Relaxed structures: R-3m LiRhO2(0001) on P-3m1 HfS2(0001)

4 cells of LiRhO2(0001) on 3 of HfS2(0001), with [1-210] along [1-100]; the film is strained by +3.6% and +3.6% in the plane and −3.3% along its normal. The learned potential PET-MAD placed the film on the substrate, for up to three pairs of terminations. DFT then relaxed up to 6 Å on each side of the interface, with the rest of the substrate held and the rest of the film rigid, and the same atoms of each slab alone.

The interface (12 Hf, 16 Li, 32 O, 16 Rh and 24 S atoms), relaxed in r2SCAN+rVV10:
100
Lattice="0 6.287 0 -5.4447 -3.1435 0 0 0 53.76" pbc="T T F"
S -1.817 1.04 6.964
S -3.631 4.183 6.964
S -0.002 4.183 6.964
Hf -3.635 -0.014 8.399
Hf -1.82 3.13 8.399
Hf -0.005 6.273 8.399
S -3.633 2.088 9.834
S -0.003 2.088 9.834
S -1.818 5.232 9.834
S -3.63 -2.096 12.845
S -1.815 1.048 12.845
S 0 4.191 12.845
Hf -3.63 0 14.281
Hf 0 0 14.281
Hf -1.815 3.143 14.281
S -1.815 -1.048 15.717
S -3.63 2.096 15.717
S 0 2.096 15.717
S -3.63 -2.096 18.73
S -1.815 1.048 18.73
S 0 4.191 18.73
Hf -3.63 0 20.166
Hf 0 0 20.166
Hf -1.815 3.143 20.166
S -1.815 -1.048 21.602
S -3.63 2.096 21.602
S 0 2.096 21.602
S -3.619 -2.067 24.586
S -5.433 1.046 24.584
S -1.81 1.046 24.584
Hf -3.618 0.028 26.038
Hf -5.418 3.139 25.992
Hf -1.824 3.142 25.997
S -3.619 2.112 27.487
S -0.003 2.099 27.472
S -1.791 5.245 27.495
Li -0.815 0.52 29.538
Li -0.812 3.697 29.537
O -5.348 -1.035 30.545
O -5.35 2.108 30.516
O -2.522 0.539 30.58
O -2.522 3.678 30.581
Rh -4.377 0.537 31.501
Rh -4.377 3.68 31.501
Rh -1.671 2.109 31.568
Rh -1.671 5.252 31.562
O -3.509 -1.035 32.538
O -3.51 2.108 32.536
O -0.723 0.535 32.557
O -0.723 3.683 32.557
Li -5.31 -1.031 33.764
Li -2.6 0.551 33.792
Li -5.306 2.111 33.763
Li -2.605 3.698 33.791
O -4.382 0.537 35.029
O -1.659 2.109 35.029
O -4.382 3.681 35.029
O -1.659 5.253 35.029
Rh -3.475 -1.034 36.052
Rh -0.753 0.537 36.052
Rh -3.475 2.109 36.052
Rh -0.753 3.681 36.052
O -5.291 -1.035 37.076
O -2.568 0.537 37.076
O -5.291 2.108 37.076
O -2.568 3.68 37.076
Li -4.383 0.537 38.303
Li -1.66 2.109 38.303
Li -4.383 3.681 38.303
Li -1.66 5.253 38.303
O -3.474 -1.034 39.531
O -0.752 0.537 39.531
O -3.474 2.109 39.531
O -0.752 3.681 39.531
Rh -5.29 -1.034 40.554
Rh -2.568 0.537 40.554
Rh -5.29 2.109 40.554
Rh -2.568 3.681 40.554
O -4.383 0.537 41.578
O -1.661 2.108 41.578
O -4.383 3.68 41.578
O -1.661 5.252 41.578
Li -3.465 -1.029 42.771
Li -0.749 0.535 42.798
Li -3.465 2.115 42.771
Li -0.749 3.678 42.798
O -5.331 -1.033 43.999
O -2.525 0.537 44.029
O -5.331 2.11 43.999
O -2.525 3.68 44.029
Rh -4.37 0.538 44.988
Rh -4.37 3.682 44.988
Rh -1.671 2.11 45.077
Rh -1.671 5.253 45.077
O -3.526 -1.035 46.019
O -3.526 2.109 46.019
O -0.684 0.536 46.105
O -0.684 3.68 46.105
Li -5.242 -1.034 46.842
Li -5.242 2.11 46.842

The strained slab of R-3m LiRhO2(0001) alone (16 Li, 32 O and 16 Rh atoms), relaxed in r2SCAN+rVV10:
64
Lattice="0 6.287 0 -5.4447 -3.1435 0 0 0 30.24" pbc="T T F"
Li -0.781 0.54 6.545
Li -0.781 3.683 6.545
O -5.346 -1.032 7.305
O -5.346 2.111 7.305
O -2.515 0.539 7.376
O -2.515 3.683 7.376
Rh -4.363 0.539 8.327
Rh -4.363 3.683 8.327
Rh -1.667 2.111 8.391
Rh -1.667 5.255 8.391
O -3.503 -1.033 9.364
O -0.714 0.539 9.386
O -3.503 2.111 9.364
O -0.714 3.683 9.386
Li -5.284 -1.031 10.593
Li -2.558 0.541 10.628
Li -5.284 2.112 10.593
Li -2.558 3.684 10.628
O -4.37 0.538 11.846
O -1.647 2.11 11.846
O -4.37 3.681 11.846
O -1.647 5.253 11.846
Rh -3.463 -1.034 12.869
Rh -0.741 0.538 12.869
Rh -3.463 2.11 12.869
Rh -0.741 3.681 12.869
O -5.279 -1.034 13.893
O -2.556 0.537 13.893
O -5.279 2.109 13.893
O -2.556 3.681 13.893
Li -4.371 0.538 15.12
Li -1.648 2.11 15.12
Li -4.371 3.681 15.12
Li -1.648 5.253 15.12
O -3.462 -1.034 16.349
O -0.74 0.538 16.349
O -3.462 2.11 16.349
O -0.74 3.681 16.349
Rh -5.278 -1.034 17.372
Rh -2.556 0.538 17.372
Rh -5.278 2.11 17.372
Rh -2.556 3.681 17.372
O -4.371 0.537 18.396
O -1.649 2.109 18.396
O -4.371 3.681 18.396
O -1.649 5.253 18.396
Li -3.453 -1.028 19.589
Li -0.737 0.535 19.615
Li -3.453 2.116 19.589
Li -0.737 3.679 19.615
O -5.319 -1.033 20.817
O -2.513 0.537 20.846
O -5.319 2.111 20.817
O -2.513 3.681 20.846
Rh -4.358 0.539 21.805
Rh -4.358 3.682 21.805
Rh -1.659 2.11 21.894
Rh -1.659 5.254 21.894
O -3.514 -1.034 22.837
O -3.514 2.109 22.837
O -0.672 0.537 22.922
O -0.672 3.68 22.922
Li -5.23 -1.033 23.659
Li -5.23 2.111 23.659
